Relaxed structures: P6/mmm LaGa2(0001) on P63/mmc Ru(0001)

3 cells of LaGa2(0001) on 7 of Ru(0001), with [01-10] along [5-4-10]; the film is strained by −3.7% and −3.7% in the plane and +3.6% along its normal. The learned potential PET-MAD placed the film on the substrate, for up to three pairs of terminations. DFT then relaxed up to 6 Å on each side of the interface, with the rest of the substrate held and the rest of the film rigid, and the same atoms of each slab alone.

The interface (18 Ga, 9 La and 42 Ru atoms), relaxed in r2SCAN+rVV10:
69
Lattice="-1.3496 7.0126 0 -5.3983 -4.6751 0 0 0 38.4" pbc="T T F"
Ru -5.397 -3.118 7.196
Ru -4.048 -0.78 7.196
Ru -1.349 -0.78 7.196
Ru -5.397 1.557 7.196
Ru -2.698 1.557 7.196
Ru -4.048 3.895 7.196
Ru -1.349 3.895 7.196
Ru -5.398 -1.558 9.248
Ru -2.699 -1.558 9.248
Ru -4.049 0.779 9.248
Ru -1.349 0.78 9.248
Ru -5.398 3.117 9.248
Ru -2.699 3.117 9.248
Ru -1.349 5.455 9.248
Ru -5.399 -3.118 11.4
Ru -4.049 -0.78 11.4
Ru -1.35 -0.78 11.4
Ru -5.399 1.557 11.4
Ru -2.7 1.557 11.4
Ru -4.049 3.895 11.4
Ru -1.35 3.895 11.4
Ru -5.395 -1.553 13.547
Ru -2.704 -1.56 13.549
Ru -1.359 0.781 13.545
Ru -5.398 3.109 13.545
Ru -2.7 3.114 13.55
Ru -1.35 5.457 13.549
Ru -4.051 0.779 13.558
Ru -5.399 -3.118 15.612
Ru -1.352 -0.777 15.646
Ru -4.051 3.893 15.647
Ru -1.347 3.895 15.647
Ru -4.047 -0.774 15.68
Ru -5.396 1.554 15.679
Ru -2.706 1.556 15.68
Ru -5.391 -1.582 17.722
Ru -2.692 -1.567 17.738
Ru -1.334 0.799 17.721
Ru -5.425 3.124 17.72
Ru -2.696 3.129 17.736
Ru -1.361 5.452 17.735
Ru -4.051 0.779 17.851
Ga -4.032 -1.008 19.896
Ga -1.429 -0.612 19.859
Ga -5.615 1.662 19.889
Ga -2.513 1.691 19.892
Ga -4.159 3.748 19.862
Ga -1.169 3.879 19.86
La -5.405 -3.108 22.045
La -4.061 0.787 22.424
La -2.709 4.684 22.422
Ga -3.61 -1.551 24.593
Ga -5.859 -0.772 24.593
Ga -1.811 0.007 24.593
Ga -6.309 1.566 24.593
Ga -2.26 2.345 24.593
Ga -4.51 3.124 24.593
La -5.401 -3.108 26.839
La -4.052 0.788 26.839
La -2.702 4.684 26.839
Ga -3.608 -1.552 29.217
Ga -5.856 -0.773 29.183
Ga -1.808 0.006 29.183
Ga -6.307 1.565 29.217
Ga -2.258 2.344 29.217
Ga -4.507 3.122 29.183
La -5.408 -3.107 31.249
La -4.058 0.789 31.249
La -2.709 4.684 31.249

The strained slab of P6/mmm LaGa2(0001) alone (18 Ga and 9 La atoms), relaxed in r2SCAN+rVV10:
27
Lattice="-1.3496 7.0126 0 -5.3983 -4.6751 0 0 0 24" pbc="T T F"
Ga -3.594 -1.56 6.427
Ga -5.85 -0.779 6.427
Ga -1.801 0 6.427
Ga -6.293 1.556 6.427
Ga -2.244 2.336 6.427
Ga -4.5 3.117 6.427
La -5.396 -3.117 8.489
La -4.047 0.779 8.489
La -2.697 4.675 8.489
Ga -3.598 -1.559 10.837
Ga -5.848 -0.78 10.837
Ga -1.799 -0.001 10.837
Ga -6.298 1.558 10.837
Ga -2.249 2.337 10.837
Ga -4.498 3.116 10.837
La -5.39 -3.116 13.083
La -4.04 0.78 13.083
La -2.691 4.676 13.083
Ga -5.845 -0.782 15.428
Ga -1.796 -0.002 15.428
Ga -4.495 3.114 15.428
Ga -3.596 -1.56 15.462
Ga -6.295 1.557 15.462
Ga -2.247 2.336 15.462
La -5.397 -3.115 17.493
La -4.047 0.78 17.493
La -2.697 4.676 17.493

The interface (18 Ga, 9 La and 42 Ru atoms), relaxed in r2SCAN+rVV10:
69
Lattice="-1.3496 7.0126 0 -5.3983 -4.6751 0 0 0 38.4" pbc="T T F"
Ru -5.397 -3.118 7.089
Ru -4.048 -0.78 7.089
Ru -1.349 -0.78 7.089
Ru -5.397 1.557 7.089
Ru -2.698 1.557 7.089
Ru -4.048 3.895 7.089
Ru -1.349 3.895 7.089
Ru -5.398 -1.558 9.141
Ru -2.699 -1.558 9.141
Ru -4.049 0.779 9.141
Ru -1.349 0.78 9.141
Ru -5.398 3.117 9.141
Ru -2.699 3.117 9.141
Ru -1.349 5.455 9.141
Ru -5.399 -3.118 11.293
Ru -4.049 -0.78 11.293
Ru -1.35 -0.78 11.293
Ru -5.399 1.557 11.293
Ru -2.7 1.557 11.293
Ru -4.049 3.895 11.293
Ru -1.35 3.895 11.293
Ru -2.7 -1.552 13.441
Ru -5.4 -1.547 13.445
Ru -4.049 0.776 13.441
Ru -1.358 0.779 13.44
Ru -5.402 3.118 13.441
Ru -2.692 3.111 13.446
Ru -1.362 5.45 13.445
Ru -5.423 -3.106 15.527
Ru -5.398 1.539 15.525
Ru -4.037 3.91 15.524
Ru -4.05 -0.773 15.557
Ru -1.358 -0.777 15.556
Ru -2.7 1.555 15.557
Ru -1.353 3.897 15.59
Ru -5.399 3.119 17.549
Ru -5.341 -1.579 17.656
Ru -2.695 -1.609 17.652
Ru -4.102 0.804 17.651
Ru -1.311 0.814 17.653
Ru -2.75 3.084 17.656
Ru -1.364 5.519 17.655
La -2.714 0.012 20.177
La -5.415 3.128 20.215
La -1.362 3.903 20.163
Ga -4.51 -1.546 22.537
Ga -4.974 0.787 22.506
Ga -0.914 1.574 22.512
Ga -3.171 2.339 22.539
Ga -3.61 4.678 22.505
Ga -1.825 6.249 22.542
La -2.716 0.009 24.788
La -5.414 3.127 24.788
La -1.366 3.906 24.787
Ga -4.52 -1.548 27.087
Ga -4.97 0.789 27.087
Ga -0.921 1.568 27.087
Ga -3.171 2.347 27.087
Ga -3.621 4.685 27.087
Ga -1.821 6.243 27.087
La -2.714 0.009 29.324
La -5.413 3.125 29.324
La -1.364 3.905 29.324
Ga -4.519 -1.56 31.405
Ga -4.968 0.778 31.404
Ga -0.919 1.557 31.404
Ga -3.17 2.336 31.405
Ga -3.618 4.674 31.404
Ga -1.82 6.232 31.405

The strained slab of P6/mmm LaGa2(0001) alone (18 Ga and 9 La atoms), relaxed in r2SCAN+rVV10:
27
Lattice="-1.3496 7.0126 0 -5.3983 -4.6751 0 0 0 25.6" pbc="T T F"
La -2.735 0.009 7.197
La -5.434 3.126 7.196
La -1.386 3.908 7.196
Ga -4.977 0.787 9.189
Ga -0.929 1.567 9.186
Ga -3.628 4.683 9.188
Ga -4.529 -1.55 9.561
Ga -3.179 2.346 9.562
Ga -1.829 6.243 9.559
La -2.735 0.009 11.68
La -5.435 3.126 11.679
La -1.386 3.906 11.679
Ga -4.533 -1.549 13.983
Ga -4.982 0.789 13.983
Ga -0.934 1.568 13.983
Ga -3.183 2.347 13.983
Ga -3.633 4.685 13.983
Ga -1.833 6.243 13.983
La -2.726 0.009 16.22
La -5.426 3.125 16.22
La -1.377 3.904 16.22
Ga -4.532 -1.56 18.301
Ga -4.98 0.778 18.3
Ga -0.931 1.557 18.3
Ga -3.182 2.336 18.301
Ga -3.631 4.674 18.3
Ga -1.832 6.232 18.301
